Relaxed surfaces of InSbO3 (R-3)

Miller indices refer to the conventional cell with roughly a = 5.4 Å, c = 21.0 Å. A slab's termination, or an adsorbate's site, needn't be the most stable one. Unless it was free, the lattice is the bulk crystal's, which may come from another functional.

A (0001) slab (4 In, 12 O and 4 Sb atoms), relaxed in r2SCAN+rVV10:
20
Lattice="5.321 0 0 -2.6605 4.6081 0 0 0 26.5733" pbc="T T F"
In 0 0 7.215
O -0.989 1.715 8.66
O 1.67 2.894 8.66
O -0.681 4.607 8.66
Sb 2.66 1.536 9.748
Sb 0 3.072 9.752
O 3.351 0.003 10.838
O 0.988 1.705 10.838
O 3.643 2.9 10.838
In 0 0 12.282
In 0 3.072 14.291
O 1.678 0.172 15.736
O 4.333 1.367 15.736
O 1.97 3.069 15.736
Sb 0 0 16.822
Sb 2.66 1.536 16.826
O 3.651 0.178 17.913
O 0.989 1.357 17.913
O 3.342 3.073 17.913
In 0 3.072 19.359

A (0001) slab (6 In, 18 O and 6 Sb atoms), relaxed in r2SCAN+rVV10 with the first 12 atoms held:
30
Lattice="5.321 0 0 -2.6605 4.6081 0 0 0 33.6796" pbc="T T F"
In 0 0 12.297
In 0 3.072 14.276
O 1.677 0.174 15.726
O 4.331 1.365 15.726
O 1.973 3.069 15.726
Sb 0 0 16.837
Sb 2.66 1.536 16.843
O 3.65 0.171 17.954
O 0.983 1.362 17.954
O 3.348 3.076 17.954
In 0 3.072 19.403
In 2.66 1.536 21.383
In 0 0 7.231
O -0.99 1.717 8.672
O 1.669 2.892 8.672
O -0.679 4.607 8.672
Sb 2.66 1.536 9.762
Sb 0 3.072 9.766
O 3.35 0.003 10.852
O 0.988 1.705 10.852
O 3.643 2.9 10.852
O -0.69 1.533 22.827
O 1.678 3.244 22.827
O -0.988 4.439 22.827
Sb 0 0 23.918
Sb 0 3.072 23.914
O 0.679 1.537 25.007
O -1.669 3.252 25.007
O 0.99 4.427 25.007
In 2.66 1.536 26.449
